Relaxed surfaces of SrTa2O6 (R32)

Miller indices refer to the conventional cell with roughly a = 5.6 Å, c = 13.6 Å. A slab's termination, or an adsorbate's site, needn't be the most stable one. Unless it was free, the lattice is the bulk crystal's, which may come from another functional.

A (01-12) slab (36 O, 6 Sr and 12 Ta atoms), relaxed in r2SCAN with the first 24 atoms held:
54
Lattice="5.5815 0 0 0 11.1672 0 0 0 27.2423" pbc="T T F"
O 2.789 0.151 11.647
O 5.579 2.685 11.647
Sr 2.789 2.792 11.647
O 2.789 5.735 11.647
O 5.579 8.268 11.647
Sr 2.789 8.375 11.647
O 1.468 4.112 13.514
O 4.237 4.241 13.545
O 1.468 9.696 13.514
O 4.237 9.825 13.545
Ta 2.787 0 13.621
Ta 5.579 2.792 13.622
Ta 2.787 5.584 13.621
Ta 5.579 8.375 13.622
O 1.316 1.32 13.728
O 4.129 1.45 13.697
O 1.316 6.904 13.728
O 4.129 7.033 13.697
Sr 5.577 0 15.595
O 5.577 2.943 15.595
O 2.786 5.476 15.595
Sr 5.577 5.584 15.595
O 5.577 8.527 15.595
O 2.786 11.06 15.595
O 0.039 3.017 7.73
Sr 0.059 5.345 7.699
O 2.613 5.55 7.699
O 4.445 6.991 9.261
O 4.179 1.278 9.482
Ta 5.569 2.687 9.501
Ta 2.773 5.497 9.519
O 1.359 9.837 9.469
O 1.527 1.443 9.599
O 1.542 7.185 9.63
O 4.156 4.156 9.717
O 4.081 9.663 9.736
Ta 2.784 0.013 9.797
O 1.348 4.259 9.764
Ta 0.039 8.382 9.786
Ta 2.75 5.585 17.447
O 1.431 1.448 17.474
O 4.203 1.354 17.518
O 4.283 6.882 17.522
Ta 5.58 8.386 17.454
O 1.268 4.377 17.633
Ta 0.001 2.704 17.7
O 1.263 9.809 17.652
O 1.419 7.04 17.757
O 4.19 9.659 17.764
Ta 2.791 11.069 17.766
O 3.948 4.198 17.947
O 2.746 0.237 19.53
Sr 2.707 2.581 19.521
O 0.161 2.755 19.525
